Relaxed point defects in TlIn2AlS4 (C2/c)

Each is one defect in a periodic cell, named by the atoms that it adds and removes. Nearby atoms may have rearranged, and its site needn't be the most stable one. Unless it was free, the lattice is the bulk crystal's, which may come from another functional.

One S vacancy (Al8In16S31Tl8, charge +2), relaxed in r2SCAN:
63
Lattice="10.6858 0 -0.2759 0 10.7013 0 -2.2947 0 15.2561" pbc="T T T"
S 4.814 8.277 0.946
S 10.233 2.969 1.134
S 7.509 5.885 1.082
S 1.829 0.519 1.239
Tl 10.097 8.948 1.232
Tl 5.047 3.593 1.394
In 7.687 0.934 1.74
In 2.724 6.349 1.693
Al 6.256 7.241 2.367
In 3.566 9.906 2.368
In 9.152 4.738 2.525
Al 0.939 1.882 2.779
S 5.066 0.762 3.499
S 7.717 8.497 3.55
S 7.704 3.039 3.729
S 4.934 5.934 3.728
S 2.173 8.386 3.756
S 2.284 3.266 4.02
S 0.061 0.721 4.631
In 0.527 5.147 4.731
In 6.311 9.953 4.994
Al 3.59 7.228 5.058
Al 8.983 1.951 5.205
Tl 5.349 3.079 5.662
In 7.158 6.333 5.758
Tl -0.182 8.488 5.982
In 1.568 2.244 6.229
S 2.158 6.08 6.367
S 5.035 8.343 6.396
S 7.641 0.706 6.485
S -0.532 3.512 6.692
S 3.264 1.956 8.127
S 8.856 7.295 8.338
S 5.741 4.877 8.35
S 0.449 10.058 8.523
Tl 3.461 7.205 9.075
Tl 8.889 1.877 9.249
In 6.213 9.798 9.239
In 0.48 5.005 9.437
Al 4.57 3.401 9.564
In 2.038 0.583 9.929
In 7.392 5.984 9.854
Al -0.638 8.669 9.929
S 5.988 2.042 10.651
S 8.856 4.473 11.146
S 3.438 4.608 11.088
S 3.564 9.797 11.132
S 8.845 9.981 11.053
S 0.833 7.502 11.211
S 6.143 7.468 11.39
S 0.796 2.046 11.46
In 4.899 0.665 12.458
Al 7.628 8.732 12.518
Al 2.263 3.325 12.562
In -0.469 6.02 12.781
In 5.883 4.217 12.958
In 0.516 9.736 13.247
Tl 3.541 7.25 13.298
S 6.591 10.229 13.836
S 3.719 2.252 13.931
Tl -1.656 1.977 13.964
S 1.221 4.711 14.001
S -1.65 7.652 14.196

One S vacancy (Al8In16S31Tl8, charge -2), relaxed in r2SCAN:
63
Lattice="10.6858 0 -0.2759 0 10.7013 0 -2.2947 0 15.2561" pbc="T T T"
S 9.964 3.079 0.592
S 7.012 5.783 0.823
S 4.625 8.467 0.943
S 1.796 0.605 1.11
Tl 10.079 8.831 1.444
In 7.856 1.497 1.635
Tl 4.964 3.414 1.669
In 2.214 6.002 1.904
In 9.413 5.348 2.022
Al 6.002 7.218 2.2
Al 0.646 2.096 2.363
In 3.332 9.936 2.462
S 10.103 0.765 3.514
S 7.53 8.339 3.45
S 1.777 3.539 3.647
S 4.755 0.794 3.704
S 7.768 3.553 3.698
S 4.777 5.96 3.675
S 2.027 8.344 3.904
In 6.217 9.929 4.886
Al 8.894 2.092 4.965
Al 3.556 7.22 5.154
In 0.138 5.34 5.305
In 7.351 6.009 5.448
In 1.668 1.441 5.687
Tl 4.551 3.451 5.708
Tl -0.491 8.865 5.934
S 7.775 0.585 6.22
S 4.952 8.445 6.41
S 2.532 5.799 6.527
S -0.417 3.064 6.732
S 8.772 7.573 8.395
S 5.962 4.728 8.523
S 3.442 2.233 8.559
S 0.612 10.088 8.655
Tl 8.89 1.836 8.935
Tl 3.612 7.164 9.012
In 1.208 4.296 9.309
In 6.502 9.629 9.284
Al 4.85 3.356 9.909
In 7.58 5.984 9.888
In 2.248 0.627 10.023
Al -0.509 8.692 10.017
S 6.295 2.118 11.104
S 0.949 7.477 11.216
S 8.956 9.986 11.166
S 3.607 4.67 11.292
S 3.641 9.787 11.297
S -1.713 4.438 11.44
S 6.276 7.486 11.391
S 0.92 2.126 11.493
In 4.996 0.63 12.609
Al 7.739 8.697 12.592
Al 2.373 3.361 12.686
In -0.34 5.982 12.734
In 6.001 4.293 13.295
In 0.717 9.601 13.345
Tl -1.661 1.837 13.635
Tl 3.619 7.159 13.607
S 3.774 2.237 14.04
S 6.636 10.09 13.973
S 1.284 4.731 14.094
S -1.541 7.576 14.214

One S vacancy (Al8In16S31Tl8, charge +1, atomic moments summing to 0.6 μB), loosely relaxed in r2SCAN:
63
Lattice="10.6858 0 -0.2759 0 10.7013 0 -2.2947 0 15.2561" pbc="T T T"
S 10.102 3.107 0.95
S 4.717 8.314 0.94
S 1.76 0.536 1.076
S 7.447 5.958 1.057
Tl 10.007 8.868 1.3
Tl 4.915 3.484 1.593
In 2.606 6.399 1.649
In 7.937 1.14 1.668
In 3.472 9.989 2.327
Al 6.155 7.262 2.35
Al 0.768 1.905 2.546
In 9.111 4.833 2.52
S 4.957 0.797 3.519
S 7.619 8.45 3.581
S 7.541 3.202 3.689
S 4.814 5.974 3.714
S 2.084 8.488 3.738
S 2.167 3.16 3.827
S -0.414 0.649 4.102
In 0.525 4.965 4.731
Al 8.84 1.97 5.037
Al 3.483 7.298 5.027
In 6.225 9.972 4.961
In 7.026 6.347 5.742
Tl 5.177 3.056 5.769
In 1.506 1.71 5.967
Tl -0.199 8.55 5.976
S 2.054 6.126 6.308
S 7.562 0.755 6.411
S 4.921 8.389 6.387
S -0.469 3.295 6.559
S 3.462 2.044 8.369
S 9.03 7.24 8.358
S 5.861 4.795 8.476
S 0.56 10.102 8.582
Tl 3.565 7.028 9.104
Tl 9.019 1.816 9.184
In 0.467 5.071 9.333
In 6.005 10.019 9.314
Al 4.74 3.316 9.761
In 7.494 6.009 9.891
In 2.169 0.666 9.975
Al -0.521 8.67 9.956
S 6.216 2.044 10.919
S 8.952 9.969 11.079
S 0.957 7.487 11.214
S 3.638 9.813 11.221
S 3.605 4.585 11.259
S -1.696 4.484 11.406
S 6.22 7.502 11.381
S 0.885 2.014 11.598
Al 7.719 8.724 12.528
In 4.959 0.656 12.597
Al 2.342 3.331 12.673
In -0.356 6.026 12.785
In 5.943 4.237 13.136
In 0.649 9.747 13.274
Tl 3.642 7.206 13.378
Tl -1.749 1.955 13.725
S 6.669 10.167 13.901
S 3.79 2.252 14.063
S 1.304 4.754 14.079
S -1.578 7.623 14.203

One S vacancy (Al8In16S31Tl8, charge -1, atomic moments summing to 0.6 μB), relaxed in r2SCAN:
63
Lattice="10.6858 0 -0.2759 0 10.7013 0 -2.2947 0 15.2561" pbc="T T T"
S 9.958 3.13 0.737
S 7.102 5.841 0.88
S 4.55 8.39 0.942
S 1.748 0.545 1.062
Tl 10.061 8.831 1.398
In 7.851 1.325 1.599
Tl 4.901 3.373 1.674
In 2.357 6.225 1.796
Al 6.011 7.248 2.22
Al 0.68 2.036 2.379
In 9.141 5.063 2.352
In 3.334 9.963 2.44
S 7.519 8.413 3.432
S 1.999 3.359 3.614
S 4.759 0.801 3.695
S 7.544 3.357 3.719
S 4.765 5.966 3.66
S -0.57 0.723 3.8
S 2.025 8.422 3.913
In 6.213 9.954 4.903
Al 8.862 2.026 4.952
In 0.401 5.058 4.992
Al 3.533 7.245 5.115
In 7.156 6.231 5.556
In 1.687 1.309 5.732
Tl 4.63 3.402 5.701
Tl -0.493 8.865 5.968
S 7.815 0.525 6.269
S 5.014 8.36 6.392
S 2.443 5.845 6.455
S -0.416 3.115 6.595
S 8.753 7.596 8.396
S 5.948 4.777 8.514
S 3.422 2.255 8.555
S 0.607 10.116 8.658
Tl 8.933 1.896 8.961
Tl 3.56 7.187 9.058
In 6.503 9.653 9.296
In 1.191 4.313 9.358
Al 4.843 3.381 9.888
In 7.575 6.006 9.896
In 2.246 0.651 10.035
Al -0.518 8.715 10.013
S 6.297 2.137 11.068
S 0.948 7.491 11.196
S 8.954 10.025 11.154
S 3.612 4.687 11.3
S 3.639 9.803 11.304
S -1.717 4.458 11.45
S 6.279 7.5 11.416
S 0.929 2.149 11.528
In 5.005 0.656 12.597
Al 7.753 8.726 12.59
Al 2.389 3.384 12.717
In -0.333 6.006 12.733
In 6.043 4.308 13.264
In 0.728 9.637 13.33
Tl -1.689 1.893 13.625
Tl 3.659 7.178 13.554
S 6.656 10.128 13.966
S 3.8 2.254 14.054
S 1.295 4.772 14.109
S -1.514 7.615 14.21

One Al vacancy (Al7In16S32Tl8, charge -3), relaxed in r2SCAN:
63
Lattice="10.6858 0 -0.2759 0 10.7013 0 -2.2947 0 15.2561" pbc="T T T"
S 9.636 3.144 0.405
S 1.825 0.212 0.705
S 7.077 5.912 0.929
S 4.701 8.387 0.949
Tl 10.225 9.031 1.42
In 8.006 1.138 1.544
Tl 4.785 3.362 1.719
In 2.236 6.082 2.014
In 8.807 4.622 2.143
Al 6.038 7.287 2.336
In 3.37 9.963 2.298
S 10.071 0.673 3.526
S 7.512 8.501 3.519
S 4.709 0.807 3.653
S 7.438 3.24 3.718
S -0.508 6.176 3.727
S 2.342 3.346 3.752
S 4.825 6.027 3.8
S 2.137 8.483 3.908
Al 8.869 1.944 4.904
In 6.164 10.028 4.944
In 0.86 4.679 5.139
Al 3.577 7.337 5.199
In 1.733 1.146 5.3
In 7.342 6.289 5.561
Tl 4.703 3.344 5.712
Tl -0.486 9.034 5.772
S 7.666 0.68 6.335
S 5.005 8.475 6.499
S -0.485 3.151 6.552
S 2.342 6.074 6.585
S 8.7 7.648 8.417
S 3.454 2.221 8.539
S 5.912 4.82 8.536
S 0.587 10.136 8.653
Tl 8.938 1.902 9.089
Tl 3.632 7.264 9.17
In 6.59 9.744 9.297
In 1.136 4.314 9.369
Al 4.814 3.397 9.891
In 7.55 6.028 9.916
In 2.216 0.666 10.026
Al -0.485 8.707 10.011
S 0.955 7.297 10.98
S 6.293 2.225 11.114
S 8.926 4.47 11.187
S 3.455 4.679 11.195
S 3.702 9.845 11.225
S 6.263 7.591 11.362
S -1.634 10.002 11.503
S 0.883 2.106 11.558
In 5.004 0.71 12.577
Al 7.756 8.739 12.585
Al 2.339 3.386 12.693
In -0.316 6.021 12.682
Tl 3.546 7.272 13.326
In 5.963 4.421 13.598
Tl -1.658 1.927 13.729
In 0.692 9.587 13.862
S 6.636 10.141 13.937
S 3.733 2.251 14.041
S 1.275 4.782 14.089
S -1.592 7.516 14.194

One Al vacancy (Al7In16S32Tl8, charge -2, atomic moments summing to 0.6 μB), loosely relaxed in r2SCAN:
63
Lattice="10.6858 0 -0.2759 0 10.7013 0 -2.2947 0 15.2561" pbc="T T T"
S 9.718 3.188 0.445
S 1.765 0.184 0.712
S 7.055 5.906 0.94
S 4.672 8.382 0.961
Tl 10.177 8.924 1.357
In 8.219 1.201 1.502
Tl 4.823 3.395 1.647
In 2.266 6.241 1.963
In 8.802 4.657 2.156
Al 6.024 7.29 2.346
In 3.34 9.964 2.284
S 7.476 8.532 3.524
S 4.573 0.828 3.732
S 7.499 3.17 3.694
S 2.337 3.407 3.72
S -0.547 0.563 3.822
S 4.788 6.03 3.795
S -0.536 6.217 3.754
S 2.119 8.521 3.943
Al 8.903 1.888 4.898
In 6.127 10.062 4.939
In 1.629 1.33 4.994
In 0.851 4.753 5.139
Al 3.564 7.356 5.205
In 7.199 6.407 5.641
Tl 4.781 3.399 5.757
Tl -0.521 8.884 5.855
S 7.68 0.666 6.326
S -0.279 2.977 6.476
S 5.017 8.47 6.503
S 2.337 6.09 6.598
S 8.71 7.633 8.429
S 3.44 2.215 8.512
S 5.907 4.812 8.542
S 0.597 10.125 8.644
Tl 8.939 1.865 9.149
Tl 3.63 7.258 9.219
In 6.576 9.739 9.32
In 1.134 4.298 9.414
Al 4.802 3.377 9.881
In 7.55 6.016 9.925
In 2.219 0.664 10.02
Al -0.473 8.699 10.014
S 0.957 7.28 10.996
S 6.287 2.209 11.101
S 8.923 4.446 11.189
S 3.472 4.658 11.218
S 3.708 9.845 11.22
S 6.255 7.574 11.369
S -1.62 9.988 11.515
S 0.904 2.092 11.579
In 5.007 0.703 12.584
Al 7.753 8.723 12.584
Al 2.357 3.37 12.723
In -0.324 5.994 12.689
Tl 3.454 7.35 13.296
In 6.001 4.429 13.544
Tl -1.649 1.925 13.721
In 0.653 9.586 13.848
S 6.638 10.132 13.936
S 3.766 2.245 14.073
S 1.266 4.762 14.107
S -1.598 7.496 14.198

One Tl vacancy (Al8In16S32Tl7, charge -1), relaxed in r2SCAN:
63
Lattice="10.6858 0 -0.2759 0 10.7013 0 -2.2947 0 15.2561" pbc="T T T"
S 9.916 3.084 0.78
S 7.311 6.135 0.866
S 4.614 8.458 0.907
S 1.654 0.482 1.023
Tl 10.009 8.71 1.43
In 7.423 1.063 1.699
In 2.503 6.179 1.731
In 8.738 4.681 2.247
Al 6.044 7.361 2.256
Al 0.623 1.933 2.398
In 3.352 10.021 2.367
S 7.467 8.576 3.516
S 10.103 0.65 3.577
S 4.786 0.866 3.616
S 2.102 3.175 3.562
S 4.821 6.026 3.646
S 10.068 6.205 3.627
S 7.452 3.207 3.792
S 2.106 8.532 3.918
Al 8.901 1.969 4.991
In 6.117 10.056 4.995
In 0.822 4.645 5.099
Al 3.575 7.303 5.084
Tl 4.806 3.416 5.553
In 7.217 6.358 5.581
In 1.876 1.022 5.667
Tl -0.505 8.801 5.888
S 7.751 0.601 6.359
S 2.477 5.887 6.443
S 4.944 8.447 6.465
S -0.357 3.07 6.618
S 8.749 7.628 8.39
S 3.414 2.275 8.535
S 5.941 4.8 8.501
S 0.597 10.164 8.643
Tl 8.919 1.909 9.065
Tl 3.577 7.218 9.179
In 6.509 9.693 9.27
In 1.21 4.312 9.401
Al 4.847 3.39 9.862
In 7.571 6.022 9.882
In 2.241 0.679 10.021
Al -0.511 8.752 9.991
S 6.299 2.145 11.046
S 0.951 7.521 11.174
S 8.963 10.05 11.155
S 3.625 4.675 11.31
S 3.638 9.832 11.291
S -1.694 4.484 11.413
S 6.275 7.522 11.394
S 0.944 2.162 11.558
In 5 0.683 12.601
Al 7.745 8.744 12.583
In -0.309 6.016 12.717
Al 2.399 3.395 12.763
In 5.997 4.274 13.257
In 0.686 9.657 13.331
Tl 3.631 7.218 13.464
Tl -1.705 1.91 13.595
S 6.664 10.161 13.946
S 3.835 2.279 14.085
S 1.319 4.827 14.114
S -1.516 7.617 14.182

One In vacancy (Al8In15S32Tl8, charge -1), loosely relaxed in r2SCAN:
63
Lattice="10.6858 0 -0.2759 0 10.7013 0 -2.2947 0 15.2561" pbc="T T T"
S 10.008 3.148 0.67
S 7.164 5.988 0.803
S 4.935 8.782 0.807
S 1.785 0.567 0.936
Tl 4.677 3.685 1.534
Tl 10.322 8.669 1.472
In 7.281 0.64 1.661
In 8.717 4.622 2.152
Al 6.081 7.414 2.169
Al 0.642 1.947 2.299
In 3.415 10.018 2.307
S 7.537 8.619 3.431
S 2.126 3.157 3.505
S 10.005 6.2 3.54
S 4.843 0.883 3.593
S 4.844 6.129 3.563
S 7.43 3.216 3.746
S -0.559 0.677 3.761
S 2.111 8.664 3.892
Al 8.911 1.984 4.905
In 0.848 4.696 4.978
Al 3.556 7.349 4.987
In 6.162 10.04 4.978
In 7.277 6.297 5.43
In 1.862 1.001 5.615
Tl 4.775 3.517 5.69
Tl -0.502 8.82 5.852
S 7.826 0.582 6.302
S 2.477 5.92 6.345
S 4.94 8.46 6.401
S -0.344 3.113 6.5
S 8.775 7.657 8.354
S 3.458 2.294 8.492
S 5.983 4.806 8.464
S 0.617 10.183 8.611
Tl 8.962 1.959 8.983
Tl 3.597 7.278 9.12
In 6.568 9.703 9.188
In 1.253 4.351 9.311
Al 4.877 3.412 9.83
In 7.602 6.054 9.838
In 2.264 0.705 9.976
Al -0.49 8.775 9.967
S 6.327 2.174 11.019
S 0.97 7.539 11.144
S 8.962 10.071 11.111
S 3.647 4.716 11.245
S 6.291 7.545 11.345
S 3.652 9.858 11.252
S -1.691 4.511 11.394
S 0.959 2.212 11.473
In 5.034 0.695 12.557
Al 7.756 8.763 12.552
Al 2.419 3.431 12.681
In -0.317 6.059 12.688
In 6.065 4.331 13.193
In 0.694 9.676 13.331
Tl 3.655 7.283 13.402
Tl -1.688 1.907 13.54
S 6.666 10.165 13.924
S 3.832 2.301 14.017
S 1.338 4.847 14.045
S -1.502 7.65 14.158

One interstitial S atom (Al8In16S33Tl8, charge -2), relaxed in r2SCAN:
65
Lattice="10.6858 0 -0.2759 0 10.7013 0 -2.2947 0 15.2561" pbc="T T T"
S 5.012 0.551 0.394
S 10.033 3.169 0.808
S 7.052 5.844 0.893
S 4.221 7.9 0.895
S 1.429 0.384 1.119
In 7.557 0.593 1.41
Tl 4.662 3.274 1.484
Tl 10.056 8.839 1.487
In 2.177 6.202 1.869
In 3.542 10.076 2.068
In 8.642 4.567 2.261
Al 5.82 7.123 2.255
Al 0.537 1.907 2.503
S 7.194 8.583 3.3
S 9.928 6.175 3.607
S 7.318 3.023 3.683
S 2.015 3.107 3.74
S 4.715 5.892 3.821
S 2.189 8.56 3.812
S -0.579 0.619 3.993
S 4.452 0.795 3.963
Al 8.783 1.923 5.001
In 6.044 9.984 5.013
Al 3.47 7.282 5.127
In 0.673 4.64 5.169
In 2.064 0.726 5.611
In 7.231 6.358 5.551
Tl 4.868 3.365 5.702
Tl -0.235 8.707 5.903
S 7.682 0.515 6.372
S 2.197 6.051 6.526
S 4.915 8.35 6.487
S -0.739 3.267 6.647
S 6.003 4.829 8.387
S 8.794 7.681 8.353
S 3.504 2.198 8.474
S 0.664 10.17 8.708
Tl 9.025 1.908 9.045
In 6.66 9.691 9.201
Tl 3.647 7.461 9.274
In 1.064 4.563 9.408
Al 4.874 3.437 9.747
In 7.622 6.037 9.799
In 2.276 0.757 10.041
Al -0.455 8.746 10.028
S 6.378 2.239 10.913
S 3.618 4.809 11.067
S 0.989 7.398 11.068
S 8.929 10.003 11.114
S -1.601 4.513 11.318
S 6.264 7.502 11.304
S 3.554 9.976 11.545
S 1.079 2.177 11.707
Al 7.737 8.7 12.534
In 5.122 0.866 12.552
Al 2.574 3.568 12.655
In -0.313 6.096 12.728
In 6.389 4.553 13.08
Tl 3.553 7.206 13.558
In 1.246 10.261 13.564
Tl -1.687 1.693 13.715
S 4.267 2.765 13.901
S 6.68 10.181 13.87
S 1.41 4.902 14.033
S -1.735 7.439 14.199

One interstitial S atom (Al8In16S33Tl8, charge -1, atomic moments summing to 0.7 μB), relaxed in r2SCAN:
65
Lattice="10.6858 0 -0.2759 0 10.7013 0 -2.2947 0 15.2561" pbc="T T T"
S 5.335 0.483 0.573
S 9.746 2.886 0.81
S 7.008 5.812 0.876
S 4.221 7.928 0.865
S 1.591 0.444 1.055
Tl 4.586 3.276 1.425
Tl 10.151 8.699 1.439
In 7.695 0.836 1.678
In 2.245 6.199 1.823
In 3.616 10.077 2.115
In 8.58 4.542 2.248
Al 5.831 7.158 2.225
Al 0.531 1.834 2.449
S 7.188 8.653 3.249
S 9.907 6.128 3.53
S 10.009 0.533 3.598
S 7.278 2.875 3.612
S 1.948 3.071 3.678
S 4.735 5.903 3.787
S 2.185 8.565 3.792
S 4.41 0.805 4.063
Al 8.777 1.854 4.994
In 6.036 9.971 5.033
In 0.646 4.612 5.123
Al 3.455 7.26 5.096
In 2.037 0.62 5.571
In 7.151 6.426 5.616
Tl 4.794 3.404 5.745
Tl -0.282 8.659 5.96
S 7.737 0.43 6.374
S 2.182 6.008 6.474
S 4.901 8.316 6.474
S -0.775 3.241 6.592
S 3.53 2.182 8.444
S 5.992 4.874 8.398
S 8.802 7.705 8.392
S 0.671 10.171 8.716
Tl 9.045 1.91 9.041
Tl 3.656 7.465 9.277
In 6.676 9.732 9.266
In 1 4.668 9.415
Al 4.868 3.445 9.732
In 7.614 6.066 9.828
In 2.291 0.771 10.024
Al -0.443 8.771 10.064
S 6.373 2.264 10.923
S 3.6 4.819 11.042
S 1.002 7.426 11.108
S -1.596 4.534 11.319
S 6.273 7.552 11.333
S -1.715 10.03 11.458
S 3.575 10.006 11.56
S 1.066 2.177 11.683
In 5.144 0.893 12.591
Al 2.546 3.587 12.623
Al 7.742 8.74 12.59
In -0.326 6.116 12.741
In 6.319 4.57 13.048
Tl 3.579 7.214 13.514
Tl -1.678 1.755 13.613
In 1.446 10.378 13.595
S 4.207 2.781 13.895
S 6.693 10.226 13.934
S 1.387 4.899 14.026
S -1.742 7.442 14.231

One interstitial Al atom (Al9In16S32Tl8, charge +3), loosely relaxed in r2SCAN:
65
Lattice="10.6858 0 -0.2759 0 10.7013 0 -2.2947 0 15.2561" pbc="T T T"
S 9.874 3.018 0.782
S 7.122 5.93 0.831
S 1.752 0.546 1
S 4.915 8.772 0.97
Tl 10.133 8.719 1.257
Tl 4.664 3.48 1.443
In 8.133 1.349 1.54
In 1.955 5.988 1.923
Al 6.315 10.18 2.061
In 8.693 4.735 2.267
Al 6.016 7.185 2.283
Al 0.705 1.927 2.418
In 3.137 9.931 2.474
S 7.441 8.639 3.356
S 4.94 0.637 3.511
S 10.055 0.623 3.45
S 2.126 3.239 3.524
S 7.393 3.062 3.571
S 4.729 5.966 3.622
S -0.507 6.2 3.758
S 2.039 8.441 4.008
Al 8.836 1.917 4.893
In 0.803 4.63 5.135
Al 3.552 7.203 5.118
In 6.156 9.91 5.221
Tl 4.696 3.394 5.815
Tl -0.525 8.725 6.001
In 7.161 6.147 6.105
In 1.66 1.054 6.175
S 7.787 0.568 6.349
S -0.507 3.09 6.537
S 2.491 5.779 6.491
S 4.97 8.273 6.527
S 8.726 7.58 8.362
S 3.386 2.244 8.505
S 5.956 4.807 8.503
S 0.608 10.158 8.637
Tl 8.88 1.936 9.115
Tl 3.478 7.252 9.267
In 6.351 9.797 9.401
In 1.071 4.387 9.511
Al 4.807 3.381 9.84
In 7.566 6.051 9.935
Al -0.554 8.741 9.97
In 2.229 0.684 10.059
S 6.267 2.139 11.021
S 8.939 10.041 11.145
S 0.904 7.497 11.151
S 3.608 4.67 11.291
S 3.662 9.842 11.294
S 6.263 7.532 11.445
S -1.726 4.49 11.474
S 0.953 2.154 11.605
In 4.997 0.702 12.63
Al 7.744 8.761 12.622
Al 2.429 3.392 12.784
In -0.334 6.036 12.764
In 6.108 4.389 13.106
In 0.714 9.698 13.244
Tl 3.645 7.263 13.274
Tl -1.671 1.909 13.417
S 6.641 10.174 14.003
S 3.85 2.273 14.146
S 1.331 4.83 14.119
S -1.51 7.645 14.224

One interstitial Tl atom (Al8In16S32Tl9, charge +3), loosely relaxed in r2SCAN:
65
Lattice="10.6858 0 -0.2759 0 10.7013 0 -2.2947 0 15.2561" pbc="T T T"
Tl 6.188 10.101 0.295
S 10.001 3.151 0.689
S 6.922 5.777 0.857
S 1.811 0.582 1.017
S 3.859 7.724 1.193
Tl 10.099 9.016 1.25
Tl 4.865 3.3 1.359
In 8.148 1.38 1.671
In 8.829 4.848 2.094
Al 0.808 2.118 2.319
Al 5.798 7.019 2.344
In 3.177 9.885 2.491
In 2.372 6.282 2.713
S 7.314 8.456 3.129
S 2.219 3.629 3.319
S 4.818 0.705 3.429
S -0.18 6.302 3.494
S 7.599 3.309 3.653
S -0.388 0.825 3.782
S 4.712 5.852 3.992
S 2.153 8.477 4.276
In 6.237 9.941 4.794
Al 8.966 2.029 4.902
In 0.862 4.713 5.216
Al 3.668 7.279 5.469
Tl 5.108 2.965 5.777
Tl -0.698 8.789 5.943
In 7.208 6.295 5.972
S 7.764 0.622 6.165
In 1.811 1.017 6.169
S 5.234 8.434 6.543
S -0.377 3.151 6.593
S 2.374 5.935 6.699
S 5.957 4.834 8.403
S 8.777 7.576 8.367
S 3.377 2.245 8.467
S 0.662 10.098 8.575
Tl 8.912 1.867 9.098
Tl 3.558 7.327 9.329
In 6.521 9.714 9.257
In 1.038 4.438 9.466
Al 4.8 3.431 9.75
In 7.573 6.003 9.873
In 2.241 0.669 10.02
Al -0.483 8.713 9.963
S 6.322 2.245 10.92
S 8.953 4.47 11.183
S 3.583 4.672 11.231
S 0.935 7.462 11.183
S 3.659 9.831 11.27
S 6.269 7.488 11.378
S -1.657 9.991 11.445
S 0.908 2.112 11.528
In 5.09 0.74 12.414
Al 7.749 8.697 12.566
Al 2.388 3.351 12.682
In -0.35 5.999 12.776
In 6.152 4.421 13.05
Tl 3.532 7.077 13.311
In 0.685 9.579 13.306
Tl -1.603 1.905 13.458
S 6.663 10.192 13.877
S 3.863 2.23 13.984
S 1.315 4.744 14.085
S -1.557 7.592 14.233

One interstitial Tl atom (Al8In16S32Tl9, charge +1), loosely relaxed in r2SCAN:
65
Lattice="10.6858 0 -0.2759 0 10.7013 0 -2.2947 0 15.2561" pbc="T T T"
S 9.906 3.037 0.777
S 7.06 5.894 0.905
S 4.431 8.318 1.035
S 1.627 0.377 1.11
Tl 9.97 8.746 1.418
In 7.786 1.078 1.658
Tl 4.819 3.608 1.656
In 2.222 6.253 1.908
In 8.72 4.655 2.242
Al 5.964 7.268 2.31
Al 0.625 1.92 2.417
In 3.221 9.873 2.595
S 7.438 8.535 3.437
S 10.096 6.192 3.541
S 10.057 0.636 3.553
S 2.099 3.174 3.558
S 4.668 0.804 3.694
S 7.411 3.156 3.75
S 4.785 5.948 3.753
S 2.015 8.385 4.103
Al 8.848 1.94 4.983
In 6.124 10.004 4.954
In 0.808 4.652 5.107
Al 3.569 7.203 5.222
In 7.222 6.316 5.607
In 1.798 1.05 5.797
Tl 4.84 3.334 5.806
Tl -0.616 8.812 5.935
S 7.705 0.581 6.353
S 2.48 5.757 6.547
S 5.018 8.378 6.479
S -0.412 3.074 6.575
S 5.967 4.845 8.426
S 8.764 7.639 8.365
S 3.397 2.272 8.54
S 0.658 10.163 8.666
Tl 8.984 1.934 9.016
Tl 3.554 7.359 9.197
In 6.523 9.691 9.174
In 1.251 4.298 9.333
Al 4.856 3.453 9.791
In 7.59 6.035 9.842
Al -0.504 8.758 9.962
In 2.254 0.7 10.094
S 6.374 2.234 10.92
S 3.643 4.809 11.172
S 0.931 7.533 11.205
S -1.708 4.471 11.405
S 6.267 7.515 11.362
S 3.663 9.898 11.403
S -1.701 10.046 11.433
S 1.019 2.18 11.668
In 5.148 0.796 12.499
Al 7.709 8.748 12.552
Al 2.514 3.531 12.667
In -0.322 5.966 12.717
In 6.235 4.511 13.073
In 0.428 9.427 13.202
Tl 3.669 7.264 13.441
Tl -1.678 1.887 13.549
S 4.142 2.592 13.935
S 6.682 10.197 13.926
S 1.393 4.864 14.089
S -1.536 7.609 14.154
Tl 2.288 0.496 15.063

One interstitial In atom (Al8In17S32Tl8, charge +3), loosely relaxed in r2SCAN:
65
Lattice="10.6858 0 -0.2759 0 10.7013 0 -2.2947 0 15.2561" pbc="T T T"
S 10.064 3.265 0.764
S 7.116 5.962 0.777
S 1.807 0.659 0.943
S 4.756 8.673 0.852
Tl 10.227 8.802 1.288
Tl 4.717 3.562 1.435
In 6.443 10.406 1.489
In 8.372 1.636 1.576
In 2.027 6.091 1.909
In 8.756 4.926 2.243
Al 6.007 7.258 2.214
Al 0.845 2.068 2.378
In 3.184 10.011 2.423
S 7.481 8.662 3.227
S 4.93 0.775 3.403
S 10.131 0.754 3.365
S 7.5 3.177 3.535
S 2.232 3.337 3.551
S 4.73 6.053 3.588
S -0.448 6.304 3.806
S 2.046 8.556 3.971
Al 8.911 1.991 4.884
In 6.196 9.992 4.977
In 0.853 4.689 5.142
Al 3.564 7.317 5.076
Tl 4.724 3.423 5.768
In 7.05 6.286 6.03
Tl -0.573 8.755 5.976
S 7.813 0.595 6.236
In 1.725 1.018 6.185
S 4.996 8.433 6.423
S -0.424 3.118 6.543
S 2.534 5.882 6.465
S 8.716 7.542 8.319
S 3.342 2.214 8.498
S 5.905 4.76 8.492
S 0.529 10.155 8.638
Tl 8.832 1.878 9.058
Tl 3.47 7.18 9.232
In 6.232 9.814 9.377
In 1.076 4.344 9.504
Al 4.77 3.336 9.846
In 7.536 6.025 9.863
In 2.18 0.643 10.05
Al -0.614 8.714 9.964
S 6.229 2.083 11.016
S 0.859 7.473 11.135
S 8.84 9.986 11.137
S 8.871 4.465 11.204
S 3.643 9.802 11.246
S 3.58 4.584 11.333
S 6.207 7.42 11.441
S 0.869 2.131 11.547
In 4.945 0.673 12.621
Al 7.666 8.686 12.61
In -0.382 6.009 12.737
Al 2.345 3.311 12.792
In 6.251 4.514 13.021
Tl 3.545 7.2 13.232
In 0.636 9.674 13.226
Tl -1.718 1.85 13.377
S 6.528 10.064 14.005
S 1.249 4.774 14.105
S 3.641 2.068 14.174
S -1.571 7.594 14.215
